Relaxed structures: Cmc21 Ge2ON2(110) on Cmc21 Ca3Ti2O7(110)

2 cells of Ge2ON2(110) on 1 of Ca3Ti2O7(110), with [1-10] along [001]; the film is strained by −0.6% and −1.4% in the plane and +0.6% along its normal. The learned potential PET-MAD placed the film on the substrate, for up to three pairs of terminations. DFT then relaxed up to 6 Å on each side of the interface, with the rest of the substrate held and the rest of the film rigid, and the same atoms of each slab alone.

The interface (24 Ca, 32 Ge, 32 N, 72 O and 16 Ti atoms), relaxed in r2SCAN+rVV10:
176
Lattice="5.4357 0 0 0 10.0736 0 0 0 53.76" pbc="T T F"
O 0.667 6.785 6.948
O 2.7 8.671 7.415
Ca 4.968 8.643 7.455
O 2.763 5.071 7.858
Ti 2.197 6.961 7.859
O 0.708 3.107 7.997
Ca 5.047 5.185 8.223
Ti 2.204 3.514 8.866
O 4.127 7.168 9.064
O 5.378 9.631 9.442
O 2.663 1.769 9.526
Ca 5.004 1.819 9.479
O 1.423 7.282 9.499
Ca 2.334 9.5 9.709
O 4.097 4.009 9.961
O 1.399 4.239 10.34
Ti 5.169 7.887 10.444
Ca 2.708 6.074 10.998
O 5.124 6.192 11.38
O 3.681 8.54 11.438
Ti 5.159 4.228 11.472
O 5.384 2.287 11.678
Ca 2.317 2.562 11.865
O 0.963 8.607 11.874
Ca 5.029 0.264 12.629
O 3.668 4.311 12.641
O 2.615 0.53 12.86
O 0.95 4.424 13.047
Ti 2.49 8.676 13.044
O 2.432 6.715 13.195
Ca 5.433 6.824 13.586
Ti 2.49 4.958 14.079
O 4.092 8.699 14.225
Ca 5.029 3.321 14.581
O 1.375 8.811 14.627
O 5.333 1.073 14.812
O 2.615 3.212 14.916
Ca 2.311 0.964 15.147
O 4.092 5.548 15.101
O 1.375 5.66 15.504
Ti 5.208 9.401 15.649
Ca 2.715 7.535 16.142
O 5.15 7.644 16.533
Ti 5.208 5.682 16.684
O 3.668 9.935 16.681
O 5.333 3.755 16.868
Ca 2.311 4.021 17.099
O 0.95 10.048 17.087
Ca 5.029 1.711 17.831
O 3.668 5.758 17.843
O 2.615 1.977 18.062
Ti 2.49 0.05 18.247
O 0.95 5.871 18.249
O 2.432 8.162 18.398
Ca 5.433 8.271 18.788
Ti 2.49 6.405 19.281
O 4.092 0.072 19.427
O 1.375 0.184 19.829
Ca 5.029 4.768 19.784
O 5.333 2.52 20.014
O 2.615 4.659 20.118
Ca 2.311 2.412 20.349
O 4.092 6.995 20.303
O 1.375 7.107 20.706
Ti 5.208 0.774 20.851
Ca 2.715 8.982 21.344
O 5.15 9.091 21.735
O 3.668 1.308 21.883
Ti 5.208 7.13 21.886
O 5.333 5.202 22.07
O 0.957 1.433 22.29
Ca 2.308 5.473 22.273
Ca 5.003 3.136 22.994
O 3.652 7.173 23.017
O 2.642 3.45 23.294
Ti 2.446 1.527 23.508
O 0.963 7.303 23.452
O 2.423 9.615 23.581
Ca 0.021 9.75 23.92
Ti 2.472 7.911 24.486
O 4.14 1.484 24.613
Ca 4.959 6.181 24.887
O 1.384 1.698 25.029
O 5.3 3.976 25.207
O 4.229 8.392 25.316
O 2.625 6.176 25.416
Ca 2.179 3.948 25.536
O 1.396 8.636 25.908
Ti 4.907 2.362 26.05
Ca 2.408 0.549 26.814
O 3.403 2.661 26.871
Ti 5.086 8.539 26.99
O 0.029 0.765 27.156
O 5.386 6.595 27.227
Ca 2.327 7.081 27.53
O 3.541 8.879 27.742
N 0.473 3.858 28.446
Ge 5.354 5.524 28.701
N 0.57 8.903 28.793
Ge 5.331 0.493 28.929
O 3.698 5.992 29.164
O 3.705 1.056 29.257
N 1.111 6.36 29.881
N 1.054 1.368 30
Ge 0.866 3.174 30.089
Ge 0.919 8.109 30.35
Ge 2.628 5.565 30.534
Ge 2.603 0.58 30.557
N 2.448 3.81 30.787
N 2.513 8.866 30.846
O 5.182 3.596 31.421
O 5.285 8.493 31.689
Ge 3.607 3.088 32
N 3.305 1.298 32.072
N 3.261 6.335 32.055
Ge 3.616 8.114 32.07
Ge 2.984 0.558 33.707
N 3.34 3.816 33.669
Ge 2.984 5.595 33.707
N 3.296 8.847 33.703
O 1.339 0.993 34.119
O 1.339 6.03 34.119
N 4.079 1.29 34.972
N 4.079 6.327 34.972
Ge 3.916 3.077 35.248
Ge 3.916 8.113 35.248
Ge 0.253 0.551 35.427
Ge 0.253 5.588 35.427
N 0.094 3.806 35.703
N 0.094 8.843 35.703
O 2.852 3.507 36.578
O 2.852 8.543 36.578
N 0.866 1.29 36.983
Ge 1.192 3.071 36.967
N 0.866 6.326 36.983
Ge 1.192 8.108 36.967
Ge 0.552 0.558 38.627
N 0.861 3.807 38.609
Ge 0.552 5.595 38.627
N 0.861 8.844 38.609
O 4.342 0.993 39.038
O 4.342 6.03 39.038
N 1.647 1.29 39.892
N 1.647 6.327 39.892
Ge 1.484 3.077 40.167
Ge 1.484 8.113 40.167
Ge 3.256 0.551 40.346
Ge 3.256 5.588 40.346
N 3.097 3.806 40.622
N 3.097 8.843 40.622
O 0.42 3.507 41.497
O 0.42 8.543 41.497
N 3.869 1.29 41.903
Ge 4.196 3.071 41.886
N 3.869 6.326 41.903
Ge 4.196 8.108 41.886
Ge 3.498 0.558 43.535
N 3.833 3.805 43.522
Ge 3.498 5.595 43.535
N 3.833 8.842 43.522
O 1.824 0.946 43.879
O 1.824 5.983 43.879
N 4.597 1.289 44.809
N 4.597 6.326 44.809
Ge 4.481 3.076 45.059
Ge 4.481 8.113 45.059
Ge 0.799 0.585 45.299
Ge 0.799 5.622 45.299
N 0.635 3.824 45.511
N 0.635 8.86 45.511
Ge 1.832 2.861 46.406
O 3.398 3.593 46.388
Ge 1.832 7.898 46.406
O 3.398 8.63 46.388
N 1.493 1.232 46.825
N 1.493 6.269 46.825

The strained slab of Cmc21 Ge2ON2(110) alone (32 Ge, 32 N and 16 O atoms), relaxed in r2SCAN+rVV10:
80
Lattice="5.4357 0 0 0 10.0736 0 0 0 32" pbc="T T F"
N 0.184 3.747 6.964
N 0.184 8.784 6.964
Ge 5.296 0.348 7.372
O 3.737 1.099 7.409
Ge 5.296 5.385 7.372
O 3.738 6.136 7.409
N 1.068 1.312 8.268
N 1.068 6.349 8.268
Ge 0.902 3.109 8.482
Ge 0.902 8.146 8.482
Ge 2.655 0.564 8.73
Ge 2.655 5.601 8.73
N 2.541 3.815 8.975
N 2.541 8.852 8.975
O 5.318 3.469 9.908
O 5.318 8.506 9.908
N 3.301 1.296 10.265
Ge 3.642 3.085 10.25
N 3.301 6.332 10.265
Ge 3.642 8.122 10.25
Ge 2.959 0.561 11.905
N 3.275 3.812 11.889
Ge 2.959 5.598 11.905
N 3.275 8.849 11.889
O 1.313 0.996 12.317
O 1.313 6.033 12.317
N 4.054 1.294 13.17
N 4.054 6.33 13.17
Ge 3.891 3.08 13.446
Ge 3.891 8.117 13.446
Ge 0.227 0.554 13.625
Ge 0.227 5.591 13.625
N 0.068 3.809 13.901
N 0.068 8.846 13.901
O 2.826 3.51 14.776
O 2.826 8.547 14.776
N 0.84 1.293 15.181
Ge 1.167 3.074 15.165
N 0.84 6.33 15.181
Ge 1.167 8.111 15.165
Ge 0.526 0.561 16.824
N 0.835 3.81 16.807
Ge 0.526 5.598 16.824
N 0.835 8.847 16.807
O 4.317 0.996 17.236
O 4.317 6.033 17.236
N 1.621 1.294 18.09
N 1.621 6.33 18.09
Ge 1.458 3.08 18.365
Ge 1.458 8.117 18.365
Ge 3.231 0.554 18.544
Ge 3.231 5.591 18.544
N 3.072 3.809 18.82
N 3.072 8.846 18.82
O 0.394 3.51 19.695
O 0.394 8.547 19.695
N 3.843 1.293 20.101
Ge 4.17 3.074 20.084
N 3.843 6.33 20.101
Ge 4.17 8.111 20.084
Ge 3.473 0.561 21.733
N 3.807 3.808 21.72
Ge 3.473 5.598 21.733
N 3.807 8.845 21.72
O 1.799 0.949 22.077
O 1.799 5.986 22.077
N 4.571 1.292 23.007
N 4.571 6.329 23.007
Ge 4.455 3.079 23.257
Ge 4.455 8.116 23.257
Ge 0.773 0.588 23.497
Ge 0.773 5.625 23.497
N 0.61 3.827 23.709
N 0.61 8.864 23.709
Ge 1.806 2.864 24.604
O 3.373 3.597 24.586
Ge 1.806 7.901 24.604
O 3.373 8.633 24.586
N 1.468 1.236 25.023
N 1.468 6.272 25.023
